Relaxed structures from a DFT study of interstitial H near the interface of amorphous Hf0.5Zr0.5O2 on amorphous SiO2

They can include metastable forms and reference structures, such as a clean host or a free molecule. Learned potentials proposed many of the starting structures, and made any amorphous part.

A periodic cell (HHf20O150Si35Zr20, charge -1), relaxed in r2SCAN:
226
Lattice="11 0 0 0 11 0 0 0 24.4819" pbc="T T T"
O 6.903 3.738 0.127
Hf 7.998 7.37 0.139
Si 7.846 2.408 0.244
Zr 3.276 10.836 0.167
O 1.15 3.282 0.524
O 0.638 8.821 0.471
Hf 4.272 7.671 0.878
O 6.891 1.303 1
O 9.205 2.833 1.053
O 1.622 0.293 1.211
Zr 10.575 4.668 1.157
O 6.202 8.008 1.212
O 8.989 8.753 1.379
Hf 10.767 10.478 1.368
O 8.677 5.892 1.497
Zr 7.21 10.101 1.492
O 3.966 0.924 1.834
O 3.343 9.274 1.916
O 8.945 0.194 1.97
Zr 2.198 2.139 2.042
O 0.635 5.927 2.275
O 4.164 3.402 2.507
O 3.436 6.751 2.461
Hf 5.631 1.981 2.723
O 0.123 1.417 2.8
O 5.795 10.808 2.945
O 7.346 3.053 2.997
O 0.211 9.168 2.954
Hf 9.223 1.937 3.099
O 9.802 4.157 3.206
Hf 7.882 5.021 3.233
Hf 1.671 7.694 3.253
O 7.521 9.15 3.316
O 1.497 3.485 3.395
Zr 9.34 8.296 3.393
Zr 3.705 10.483 3.514
O 5.983 5.565 3.618
Zr 4.026 5.12 3.666
O 2.515 1.046 3.884
O 8.394 6.68 4.348
O 8.185 0.643 4.369
Zr 0.387 5.038 4.354
O 10.972 7.168 4.433
O 2.222 6.02 4.591
O 2.714 8.801 4.556
O 5.361 1.687 4.664
Zr 6.68 10.143 4.883
Hf 1.16 2.043 5.01
O 10.037 2.381 5.134
O 4.678 10.191 5.244
O 3.922 3.9 5.311
O 9.297 9.131 5.305
O 7.651 4.452 5.425
O 6.184 8.188 5.487
O 0.315 0.208 5.563
O 4.5 6.315 5.598
O 1.328 3.931 5.819
Zr 6.572 6.236 5.806
Zr 9.249 0.359 6.078
O 10.195 5.344 6.052
Hf 4.178 8.391 6.188
Zr 9.885 7.372 6.267
Hf 4.499 2.241 6.389
O 2.474 1.634 6.578
Zr 9.093 3.641 6.583
Hf 2.828 5.191 6.603
O 7.349 10.662 6.729
O 8.123 6.854 7.119
O 0.549 8.12 7.145
Zr 0.97 10.151 7.093
O 8.447 1.841 7.189
O 2.879 9.692 7.398
O 3.274 7.033 7.521
O 4.933 0.594 7.578
O 5.994 2.92 7.612
O 9.949 10.356 7.755
O 0.058 3.041 7.935
O 3.504 3.7 7.919
O 1.292 5.603 7.948
O 5.177 8.79 7.912
O 5.968 5.796 8.042
Zr 6.832 1.016 8.288
O 8.86 4.284 8.483
O 1.064 0.398 8.641
Zr 1.883 2.24 8.556
Hf 1.748 7.502 8.796
Hf 7.887 6.067 9.015
Hf 4.104 10.369 9.018
Zr 10.928 4.651 9.162
Hf 5.182 4.039 9.294
O 9.885 6.546 9.28
Hf 5.003 7.411 9.359
O 3.42 1.298 9.573
O 6.156 10.459 9.649
O 8.497 1.135 9.712
O 3.286 8.517 9.715
O 0.518 8.949 9.723
O 7.024 7.645 9.835
Zr 10.27 10.808 9.77
O 4.02 5.767 9.875
O 6.041 2.237 10.099
O 1.488 3.574 10.111
O 6.954 4.65 10.219
O 1.24 6.347 10.423
Hf 8.053 2.919 10.636
O 9.195 9.292 10.796
O 0.066 1.099 10.937
O 9.896 3.776 10.891
Zr 10.534 7.616 10.994
O 4.048 3.67 11.087
Zr 7.172 9.389 11.057
O 4.006 10.6 11.331
O 5.203 8.324 11.354
Hf 4.22 1.706 11.484
Hf 2.728 5.212 11.523
Hf 0.402 2.837 11.895
O 8.973 6.583 11.879
Si 4.269 9.308 12.264
O 7.405 10.896 12.294
O 2.44 1.811 12.466
O 7.921 2.454 12.507
O 1.304 4.466 12.576
O 0.502 7.449 12.715
O 5.491 1.597 12.978
O 2.966 8.757 13.046
Si 7.052 1.226 13.137
O 3.636 6.089 13.083
O 7.344 8.144 13.059
Si 8.431 6.924 13.338
O 5.292 9.706 13.496
O 0.241 1.97 13.691
Si 1.684 1.294 13.834
O 1.498 10.706 13.835
O 7.758 5.688 14.141
Si 6.287 8.67 14.223
Si 0.127 7.338 14.272
O 9.522 7.603 14.334
Si 2.182 9.358 14.344
Si 4.389 6.135 14.492
O 5.507 7.329 14.619
O 7.456 0.982 14.692
O 5.016 4.647 14.712
H 1.296 3.717 14.801
O 9.635 4.021 14.86
O 1.031 8.452 15.001
O 2.596 1.718 15.086
O 0.415 5.98 15.068
Si 0.162 4.417 15.335
O 7.188 9.413 15.341
Si 8.286 4.763 15.375
O 3.236 9.635 15.534
Si 7.715 10.892 15.831
O 7.103 3.788 15.923
O 3.564 6.423 15.892
Si 5.483 3.859 16.05
O 4.831 2.389 16.215
O 9.257 10.976 16.345
Si 3.317 1.898 16.503
O 8.725 5.703 16.623
O 0.179 4.087 16.936
O 0.355 1.383 17.133
Si 3.388 9.955 17.098
O 6.874 0.213 17.173
O 3.254 0.532 17.349
O 4.883 4.668 17.338
Si 4.264 6.172 17.345
O 2.481 2.942 17.431
O 4.875 9.572 17.535
Si 10.003 0.619 17.634
O 5.583 7.064 17.625
Si 0.893 2.842 17.678
O 2.402 9.086 18.031
Si 8.992 5.709 18.208
Si 6.174 10.205 18.205
O 9.163 1.746 18.472
O 3.189 6.558 18.495
O 10.295 6.588 18.57
O 7.079 8.926 18.631
O 10.283 10.461 18.732
O 9.047 4.259 18.88
Si 6.547 7.408 18.869
O 7.773 6.418 18.952
O 0.386 2.964 19.218
Si 2.616 7.938 19.155
Si 9.767 2.941 19.41
O 5.841 0.058 19.53
O 1.228 7.662 19.863
Si 10.697 7.235 19.991
Si 9.779 10.153 20.246
O 5.833 7.191 20.299
O 3.613 8.482 20.332
O 9.84 8.552 20.406
O 8.276 10.673 20.54
Si 6.846 0.391 20.741
O 6.999 1.986 20.874
O 9.477 2.744 20.984
O 10.502 6.144 21.183
Si 4.612 7.597 21.258
O 10.744 10.935 21.288
Si 8.087 2.749 21.796
O 3.783 6.311 21.778
O 7.589 4.245 22.114
O 6.138 10.873 22.091
O 5.269 8.433 22.497
O 0.916 1.919 22.646
Si 0.327 0.393 22.72
Si 10.625 6.593 22.744
O 0.974 7.551 22.708
O 2.459 4.178 22.848
O 5.05 4.274 22.826
Si 3.731 5.206 22.978
O 1.626 10.338 22.984
O 8.237 1.96 23.209
O 9.346 7.423 23.209
Si 6.059 9.688 23.155
Si 6.547 4.649 23.297
Si 1.889 2.842 23.572
Si 1.487 8.76 23.62
O 6.709 6.181 23.671
O 10.75 5.365 23.8
O 7.468 9.341 23.858
O 10.378 0.159 23.974
O 3.077 8.705 23.968
O 3.061 1.851 24.118
O 3.785 6.008 24.368
O 5.24 10.227 24.467

A periodic cell (HHf20O150Si35Zr20, charge +1), relaxed in r2SCAN:
226
Lattice="11 0 0 0 11 0 0 0 24.4819" pbc="T T T"
O 7.057 3.712 0.096
Hf 8.006 7.37 0.104
Si 8.001 2.384 0.199
Zr 3.268 10.749 0.259
O 0.756 8.658 0.432
O 1.166 3.283 0.562
O 7.03 1.264 0.93
Hf 4.296 7.576 0.931
O 9.318 2.802 1.082
Zr 10.597 4.683 1.143
O 6.214 8.016 1.194
Hf 10.769 10.258 1.221
O 1.527 0.261 1.281
O 9.037 8.733 1.354
O 8.676 5.875 1.466
Zr 7.278 10.115 1.471
O 3.958 0.86 1.892
O 3.381 9.25 1.914
O 9.096 0.17 1.977
Zr 2.222 2.132 2.091
O 0.617 5.935 2.312
O 4.209 3.332 2.483
O 3.409 6.705 2.52
Hf 5.677 1.938 2.724
O 0.217 9.097 2.934
O 5.846 10.804 2.934
O 0.25 1.66 3.038
O 7.394 2.997 2.979
Hf 9.285 1.927 3.111
O 9.804 4.168 3.22
Hf 7.853 4.981 3.17
Hf 1.661 7.651 3.302
O 7.551 9.135 3.283
O 1.742 3.635 3.439
Zr 9.346 8.259 3.406
Zr 3.707 10.464 3.55
O 5.92 5.457 3.61
Zr 3.898 4.994 3.662
O 2.564 1.044 3.969
O 8.319 6.637 4.303
O 8.223 0.613 4.364
Zr 0.354 5.028 4.385
O 10.922 7.142 4.489
O 2.725 8.791 4.57
O 5.375 1.704 4.668
O 2.173 6.024 4.676
Zr 6.709 10.11 4.867
Hf 1.134 2.034 5.023
O 9.999 2.391 5.222
O 9.247 9.085 5.324
O 4.706 10.184 5.256
O 3.898 3.903 5.39
O 7.606 4.402 5.415
O 6.165 8.178 5.478
O 4.464 6.319 5.634
O 0.308 0.207 5.665
Zr 6.511 6.21 5.665
O 1.269 3.905 5.877
Zr 9.228 0.385 6.103
O 10.159 5.327 6.104
Hf 4.154 8.386 6.202
Zr 9.82 7.344 6.32
Hf 4.478 2.209 6.388
Zr 9.011 3.659 6.61
Hf 2.77 5.187 6.643
O 2.454 1.648 6.654
O 7.314 10.67 6.728
O 8.015 6.735 7.1
O 8.408 1.841 7.23
O 0.508 8.053 7.196
Zr 0.903 10.108 7.2
O 2.843 9.73 7.379
O 3.188 7.032 7.548
O 4.896 0.573 7.592
O 5.941 2.905 7.656
O 9.861 10.315 7.78
O 3.447 3.709 7.999
O 5.117 8.755 7.963
O 0.028 3.03 8.118
O 1.27 5.51 8.092
O 5.798 5.758 8.202
Zr 6.785 0.989 8.287
Zr 1.859 2.26 8.557
O 8.781 4.229 8.577
O 0.968 0.427 8.723
Hf 1.68 7.413 8.872
Hf 7.771 6.029 9.012
Hf 4.029 10.348 9.012
Hf 5.112 4.016 9.322
Zr 10.826 4.634 9.306
O 9.779 6.519 9.28
Hf 4.897 7.37 9.396
O 3.362 1.286 9.588
O 8.436 1.126 9.738
O 3.183 8.518 9.72
O 0.434 8.926 9.681
O 6.076 10.462 9.681
Zr 10.147 10.793 9.771
O 6.936 7.606 9.878
O 3.774 5.802 10.024
O 5.965 2.214 10.146
O 6.878 4.631 10.287
O 1.4 3.552 10.405
O 1.075 6.265 10.571
Hf 7.974 2.916 10.658
O 9.064 9.285 10.734
O 9.839 3.692 11.002
Zr 10.404 7.664 10.968
O 3.998 3.649 11.108
Zr 7.054 9.371 11.06
O 10.89 0.919 11.178
O 5.1 8.308 11.364
O 3.893 10.587 11.355
Hf 4.192 1.673 11.466
Hf 2.602 5.075 11.53
Hf 0.276 2.629 11.983
O 8.97 6.584 11.978
Si 4.161 9.287 12.269
O 7.363 10.852 12.345
O 2.374 1.899 12.451
O 7.849 2.419 12.538
O 0.356 7.864 12.667
O 5.411 1.546 13.01
Si 6.972 1.193 13.138
O 1.027 4.322 13.114
O 3.483 5.905 13.119
O 7.236 8.14 13.051
O 2.891 8.688 13.072
Si 8.383 7.005 13.393
O 5.195 9.699 13.497
Si 1.857 1.432 13.941
O 0.297 1.838 13.891
O 1.994 10.863 14.116
Si 0.037 7.605 14.212
Si 6.159 8.628 14.206
O 7.713 5.814 14.25
O 9.664 4.117 14.414
O 9.428 7.789 14.376
Si 2.284 9.337 14.44
Si 0.251 4.574 14.55
Si 4.313 6.026 14.488
O 5.369 7.287 14.576
O 7.379 0.964 14.725
O 5.064 4.597 14.719
O 0.412 6.157 14.779
O 2.782 2.181 15.02
O 0.922 8.687 15.017
H 9.97 0.5 15.303
Si 8.409 4.744 15.253
O 7.111 9.378 15.32
O 3.381 9.257 15.613
Si 7.7 10.817 15.765
O 7.231 3.798 15.877
O 3.45 6.27 15.862
O 0.737 3.923 15.953
O 9.443 0.139 16.054
Si 5.611 3.906 16.082
O 4.979 2.431 16.387
Si 3.419 1.998 16.492
O 9.132 5.469 16.502
O 3.108 0.508 17.009
O 0.384 1.498 16.997
Si 3.523 9.957 17.051
O 7.425 0.019 17.324
Si 0.967 3.033 17.265
O 5.073 4.83 17.328
Si 4.146 6.177 17.329
O 5.089 10.021 17.346
O 2.564 2.953 17.499
Si 10.072 0.782 17.594
O 5.193 7.375 17.681
Si 8.922 5.787 18.059
O 2.671 9.118 18.118
O 7.56 6.572 18.239
O 9.189 1.921 18.312
Si 6.311 10.33 18.295
O 3.004 6.424 18.458
O 0.215 3.528 18.621
O 10.167 6.663 18.565
O 10.264 10.562 18.606
Si 6.362 7.431 18.803
O 8.755 4.429 18.911
O 6.869 8.961 18.921
Si 9.726 3.197 19.204
Si 2.652 7.87 19.155
O 5.981 0.35 19.479
O 1.191 7.761 19.771
Si 10.673 7.298 19.956
Si 9.851 10.236 20.177
O 5.888 6.901 20.256
O 3.696 8.286 20.329
O 9.829 8.639 20.326
O 8.39 10.833 20.475
Si 6.963 0.541 20.749
O 9.651 2.879 20.795
O 7.161 2.118 20.927
O 10.48 6.198 21.136
O 10.914 10.949 21.169
Si 4.73 7.451 21.261
Si 8.331 2.861 21.757
O 3.885 6.232 21.886
O 6.261 10.907 22.039
O 7.791 4.333 22.125
O 5.418 8.432 22.366
O 1.033 7.501 22.622
Si 0.421 0.31 22.668
O 0.974 1.85 22.698
Si 10.651 6.589 22.713
O 5.185 4.184 22.826
O 2.567 4.083 22.902
Si 3.853 5.091 23.047
O 1.718 10.256 22.985
Si 6.099 9.714 23.095
O 8.525 2.05 23.161
O 9.396 7.44 23.21
Si 6.672 4.625 23.277
Si 1.927 2.787 23.639
Si 1.601 8.652 23.568
O 6.737 6.166 23.656
O 10.78 5.356 23.767
O 10.399 10.962 23.838
O 7.483 9.358 23.866
O 3.176 8.579 23.958
O 3.053 1.794 24.257
O 5.224 10.282 24.352
O 3.906 5.866 24.46

A periodic cell (HHf20O150Si35Zr20, net moment 1 μB), relaxed in r2SCAN:
226
Lattice="11 0 0 0 11 0 0 0 24.4819" pbc="T T T"
O 6.961 3.719 0.074
Si 7.925 2.405 0.187
Hf 7.987 7.363 0.15
Zr 3.246 10.803 0.204
O 1.143 3.285 0.546
O 0.657 8.742 0.453
O 6.97 1.289 0.943
Hf 4.278 7.652 0.896
O 9.254 2.824 1.054
O 1.563 0.285 1.249
Zr 10.583 4.681 1.166
O 6.204 8.013 1.234
Hf 10.756 10.368 1.306
O 9.008 8.745 1.395
O 8.671 5.872 1.488
Zr 7.244 10.113 1.497
O 3.957 0.908 1.848
O 3.334 9.273 1.915
O 9.015 0.187 1.994
Zr 2.203 2.145 2.061
O 0.625 5.953 2.304
O 4.199 3.387 2.485
O 3.434 6.749 2.483
Hf 5.66 1.973 2.699
O 0.194 1.552 2.946
O 5.819 10.823 2.934
O 7.372 3.04 2.981
O 0.222 9.149 2.959
Hf 9.257 1.944 3.107
O 9.813 4.169 3.221
Hf 7.877 5.011 3.216
Hf 1.678 7.688 3.273
O 7.547 9.177 3.335
O 1.61 3.569 3.408
Zr 9.351 8.305 3.435
Zr 3.711 10.49 3.52
Zr 4 5.083 3.648
O 5.969 5.544 3.611
O 2.551 1.06 3.918
O 8.375 6.678 4.336
O 8.215 0.653 4.389
Zr 0.39 5.05 4.374
O 10.973 7.174 4.486
O 2.224 6.036 4.623
O 2.74 8.806 4.559
O 5.394 1.708 4.653
Zr 6.695 10.174 4.892
Hf 1.153 2.06 4.998
O 10.027 2.407 5.182
O 4.692 10.218 5.247
O 3.943 3.916 5.325
O 7.632 4.448 5.417
O 9.309 9.126 5.357
O 6.187 8.215 5.485
O 0.325 0.231 5.62
O 4.505 6.339 5.61
O 1.337 3.932 5.837
Zr 6.571 6.258 5.755
Zr 9.258 0.384 6.114
O 10.196 5.341 6.089
Hf 4.178 8.414 6.178
Zr 9.896 7.372 6.319
Hf 4.517 2.242 6.376
O 2.49 1.645 6.596
Zr 9.056 3.661 6.583
Hf 2.845 5.213 6.599
O 7.363 10.676 6.75
O 8.105 6.821 7.115
O 8.446 1.859 7.226
O 0.552 8.161 7.193
Zr 0.964 10.2 7.171
O 2.882 9.722 7.388
O 4.955 0.605 7.573
O 6.002 2.925 7.633
O 3.298 7.048 7.556
O 9.962 10.43 7.836
O 3.523 3.729 7.929
O 1.303 5.62 7.943
O 5.176 8.825 7.914
O 0.074 3.03 7.976
O 5.948 5.789 8.095
Zr 6.843 1.026 8.308
Zr 1.92 2.28 8.533
O 8.87 4.287 8.518
O 1.11 0.425 8.755
Hf 1.739 7.504 8.813
Hf 7.879 6.075 9.031
Hf 4.093 10.388 9
Zr 10.926 4.669 9.141
O 9.892 6.59 9.227
Hf 5.212 4.043 9.289
Hf 4.986 7.417 9.316
O 3.47 1.348 9.556
O 3.267 8.531 9.709
O 6.145 10.493 9.666
O 8.526 1.171 9.753
O 7.008 7.679 9.789
O 0.524 8.954 9.78
O 3.987 5.77 9.915
Zr 10.294 10.872 9.855
O 6.07 2.247 10.141
O 1.509 3.628 10.135
O 6.976 4.648 10.246
O 1.205 6.297 10.433
Hf 8.121 2.947 10.676
O 9.198 9.325 10.829
O 9.971 3.845 10.938
Zr 10.486 7.617 10.97
Zr 7.158 9.388 11.04
O 0.018 1.169 11.095
O 4.078 3.678 11.085
O 5.181 8.338 11.299
O 3.946 10.621 11.318
Hf 4.308 1.722 11.433
Hf 2.737 5.204 11.452
O 8.856 6.609 11.789
Hf 0.523 2.938 11.911
Si 4.206 9.288 12.194
O 7.348 10.872 12.31
O 2.459 1.923 12.465
O 7.942 2.424 12.536
O 0.453 7.249 12.676
O 2.905 8.629 12.921
O 5.485 1.603 13.005
O 7.213 8.125 13.016
Si 7.042 1.21 13.155
O 3.43 5.891 13.19
Si 8.338 6.943 13.262
O 0.65 4.131 13.546
O 5.161 9.661 13.49
O 0.349 1.532 13.771
Si 1.986 1.333 13.894
O 7.721 5.701 14.097
O 2.27 10.796 14.056
Si 0.031 7.417 14.21
O 9.432 7.703 14.197
Si 6.149 8.601 14.195
Si 2.327 9.226 14.324
Si 4.29 6.008 14.542
O 5.385 7.231 14.542
H 10.799 1.594 14.561
O 7.445 0.928 14.705
O 4.972 4.548 14.775
O 0.88 8.678 14.762
O 9.519 4.058 15.038
Si 0.084 4.539 14.985
O 2.645 2.159 15.088
O 0.282 6.136 15.155
O 7.051 9.341 15.32
Si 8.188 4.877 15.425
O 3.311 9.019 15.588
Si 7.638 10.794 15.82
O 7.076 3.862 16.018
O 3.504 6.289 15.954
Si 5.464 3.818 16.14
O 4.921 2.302 16.325
O 0.722 3.87 16.309
O 9.197 10.844 16.312
Si 3.388 1.839 16.494
O 8.566 5.952 16.582
O 3.19 0.298 16.844
O 0.275 1.323 16.949
Si 3.379 9.729 17.033
O 6.819 0.134 17.166
Si 0.951 2.754 17.442
O 4.819 4.593 17.424
Si 4.229 6.109 17.403
Si 9.964 0.549 17.562
O 2.548 2.623 17.634
O 5.57 6.998 17.618
O 4.817 9.521 17.676
O 2.342 9.05 18.064
Si 8.888 5.778 18.153
Si 6.15 10.169 18.257
O 9.113 1.69 18.358
O 8.932 4.224 18.529
O 3.185 6.546 18.555
O 10.233 6.559 18.567
O 7.054 8.884 18.661
O 10.309 10.455 18.701
O 0.274 3.114 18.864
Si 6.49 7.376 18.894
O 7.722 6.389 19.046
Si 9.685 2.978 19.178
Si 2.571 7.915 19.203
O 5.857 0.062 19.56
O 1.177 7.595 19.869
Si 10.639 7.208 19.991
Si 9.8 10.154 20.22
O 5.736 7.173 20.296
O 3.53 8.484 20.397
O 9.817 8.552 20.381
O 8.308 10.701 20.509
Si 6.881 0.411 20.752
O 9.466 2.871 20.777
O 7.033 2.006 20.864
O 10.426 6.13 21.189
Si 4.562 7.606 21.296
O 10.784 10.925 21.253
Si 8.148 2.813 21.716
O 3.754 6.322 21.845
O 7.603 4.288 22.059
O 6.204 10.9 22.118
O 5.278 8.461 22.488
Si 0.333 0.361 22.706
O 0.903 1.897 22.672
Si 10.603 6.587 22.744
O 0.964 7.529 22.669
O 5.067 4.269 22.819
O 2.472 4.151 22.879
Si 3.741 5.184 23.013
O 1.632 10.308 22.995
O 8.385 2.041 23.137
O 9.346 7.437 23.232
Si 6.061 9.708 23.167
Si 6.571 4.648 23.266
Si 1.878 2.824 23.599
Si 1.504 8.713 23.594
O 6.713 6.178 23.67
O 10.746 5.364 23.803
O 10.356 0.079 23.931
O 7.461 9.344 23.889
O 3.086 8.66 23.966
O 3.032 1.826 24.166
O 3.813 5.965 24.418
O 5.219 10.246 24.461

A periodic cell (HHf20O150Si35Zr20, net moment 1 μB), relaxed in r2SCAN:
226
Lattice="11 0 0 0 11 0 0 0 24.4819" pbc="T T T"
O 7.02 3.698 0.069
Hf 7.998 7.356 0.129
Si 7.98 2.381 0.194
Zr 3.25 10.752 0.254
O 0.721 8.659 0.451
O 1.164 3.28 0.55
O 7.014 1.261 0.934
Hf 4.287 7.587 0.933
O 9.297 2.806 1.075
Zr 10.589 4.673 1.166
O 6.21 7.988 1.23
O 1.528 0.257 1.291
Hf 10.758 10.266 1.252
O 8.667 5.835 1.439
O 9.023 8.719 1.397
Zr 7.274 10.108 1.506
O 3.943 0.869 1.882
O 3.362 9.248 1.921
O 9.081 0.175 1.99
Zr 2.212 2.139 2.084
O 0.596 5.951 2.332
O 4.199 3.334 2.475
O 3.392 6.702 2.503
Hf 5.669 1.937 2.703
O 5.824 10.81 2.93
O 0.244 1.658 3.025
O 7.384 2.996 2.961
O 0.218 9.109 2.96
Hf 9.282 1.936 3.123
Hf 7.834 4.979 3.148
O 9.792 4.176 3.223
Hf 1.655 7.654 3.306
O 7.565 9.193 3.34
O 1.72 3.642 3.426
Zr 9.343 8.281 3.46
Zr 3.691 10.471 3.546
O 5.906 5.474 3.57
Zr 3.899 5 3.654
O 2.565 1.064 3.964
O 8.294 6.648 4.257
O 8.245 0.642 4.389
Zr 0.345 5.039 4.4
O 10.927 7.15 4.526
O 2.724 8.796 4.569
O 5.424 1.698 4.66
O 2.176 6.03 4.67
Zr 6.684 10.193 4.901
Hf 1.137 2.057 5.02
O 10.011 2.441 5.209
O 4.672 10.227 5.266
O 3.906 3.905 5.374
O 7.578 4.423 5.376
O 9.285 9.068 5.38
O 6.157 8.227 5.46
O 4.476 6.337 5.611
Zr 6.525 6.261 5.631
O 0.303 0.241 5.659
O 1.288 3.92 5.873
O 10.157 5.338 6.118
Zr 9.222 0.397 6.158
Hf 4.159 8.412 6.202
Hf 4.516 2.206 6.379
Zr 9.867 7.365 6.386
O 2.463 1.648 6.642
Zr 8.977 3.683 6.573
Hf 2.802 5.207 6.629
O 7.334 10.712 6.728
O 8.017 6.75 7.078
O 0.565 8.104 7.211
Zr 0.937 10.164 7.19
O 8.482 1.877 7.274
O 2.865 9.739 7.381
O 4.896 0.628 7.613
O 5.918 2.981 7.637
O 3.247 7.041 7.565
O 9.914 10.304 7.81
O 5.146 8.794 7.942
O 3.441 3.742 8.005
O 1.284 5.565 8.029
O 0.079 3.035 8.123
O 5.809 5.792 8.2
Zr 6.826 1.073 8.392
Zr 1.906 2.269 8.537
O 8.822 4.271 8.541
O 1.004 0.435 8.748
Hf 1.716 7.453 8.867
Hf 7.78 6.046 8.999
Hf 4.06 10.395 9.013
Zr 10.858 4.676 9.229
O 9.808 6.576 9.203
Hf 5.137 4.03 9.31
Hf 4.932 7.417 9.368
O 3.36 1.311 9.617
O 3.215 8.551 9.719
O 0.476 8.913 9.748
O 6.058 10.47 9.706
O 8.494 0.959 9.803
O 6.961 7.638 9.841
Zr 10.208 10.77 9.824
O 3.813 5.841 10.037
O 5.909 2.203 10.191
O 6.896 4.63 10.244
O 1.436 3.588 10.402
Hf 8.011 2.889 10.508
O 1.094 6.241 10.505
O 9.128 9.261 10.806
O 9.874 3.732 10.921
Zr 10.418 7.617 10.966
Zr 7.096 9.39 11.046
O 4.003 3.673 11.12
O 10.906 0.935 11.264
O 5.128 8.334 11.356
O 3.896 10.62 11.388
Hf 4.257 1.695 11.477
Hf 2.661 5.126 11.496
Hf 0.295 2.718 11.878
O 8.898 6.564 11.879
Si 4.183 9.3 12.266
O 7.314 10.838 12.334
O 7.907 2.382 12.426
O 2.364 1.921 12.463
O 0.417 7.563 12.665
O 5.457 1.59 13.034
O 7.231 8.145 13.041
O 2.894 8.674 13.035
Si 7.028 1.214 13.123
O 0.921 4.204 13.236
O 3.444 5.891 13.16
Si 8.34 6.959 13.319
O 5.168 9.694 13.528
Si 1.941 1.376 13.917
O 0.308 1.767 13.929
O 7.667 5.746 14.146
O 1.98 10.815 14.102
Si 0.036 7.476 14.213
Si 6.165 8.634 14.214
H 10.69 1.124 14.298
O 9.428 7.681 14.296
Si 2.277 9.273 14.415
Si 4.314 6.02 14.509
O 5.373 7.271 14.537
O 9.607 4.085 14.569
O 7.494 0.958 14.669
Si 0.195 4.512 14.677
O 5.032 4.574 14.738
O 0.398 6.087 14.931
O 0.896 8.633 14.936
O 2.768 2.145 15.032
Si 8.315 4.778 15.276
O 7.072 9.38 15.337
O 3.331 9.187 15.631
Si 7.68 10.84 15.801
O 7.185 3.783 15.891
O 3.504 6.28 15.913
O 0.686 3.804 16.044
Si 5.571 3.851 16.09
O 9.253 10.889 16.273
O 4.963 2.367 16.357
Si 3.421 1.924 16.499
O 8.878 5.671 16.502
O 3.149 0.421 16.967
O 0.339 1.335 16.964
Si 3.387 9.846 17.1
O 6.89 0.219 17.154
Si 0.935 2.837 17.306
O 5.011 4.706 17.366
Si 4.261 6.154 17.351
Si 10.018 0.566 17.548
O 2.539 2.813 17.526
O 5.492 7.186 17.562
O 4.84 9.693 17.706
Si 8.934 5.702 18.107
O 2.391 9.066 18.096
Si 6.2 10.287 18.259
O 9.173 1.704 18.354
O 3.194 6.511 18.514
O 10.271 6.464 18.58
O 0.234 3.299 18.69
O 8.792 4.222 18.71
O 7.716 6.48 18.742
O 7.069 8.977 18.651
O 10.341 10.449 18.67
Si 6.492 7.468 18.803
Si 9.708 3.004 19.177
Si 2.608 7.881 19.19
O 5.946 0.172 19.569
O 1.21 7.557 19.849
Si 10.673 7.165 19.977
O 5.822 7.166 20.239
Si 9.862 10.13 20.196
O 9.852 8.523 20.329
O 3.582 8.421 20.381
O 8.389 10.702 20.527
Si 6.976 0.442 20.773
O 9.613 2.832 20.79
O 7.16 2.031 20.888
O 10.444 6.112 21.193
O 10.889 10.867 21.22
Si 4.649 7.571 21.266
Si 8.29 2.812 21.736
O 3.866 6.279 21.843
O 7.736 4.286 22.081
O 6.28 10.919 22.122
O 5.345 8.471 22.434
O 1.008 7.495 22.644
Si 0.396 0.305 22.689
O 0.956 1.847 22.689
Si 10.632 6.575 22.743
O 5.153 4.218 22.793
O 2.549 4.101 22.886
Si 3.826 5.132 23.007
O 1.696 10.259 23.016
O 8.492 2.031 23.157
O 9.388 7.441 23.237
Si 6.086 9.72 23.155
Si 6.65 4.62 23.25
Si 1.917 2.793 23.62
O 6.752 6.159 23.638
Si 1.569 8.652 23.588
O 10.775 5.354 23.804
O 7.472 9.341 23.905
O 10.387 10.988 23.879
O 3.145 8.589 23.975
O 3.044 1.792 24.228
O 3.888 5.902 24.422
O 5.221 10.266 24.426
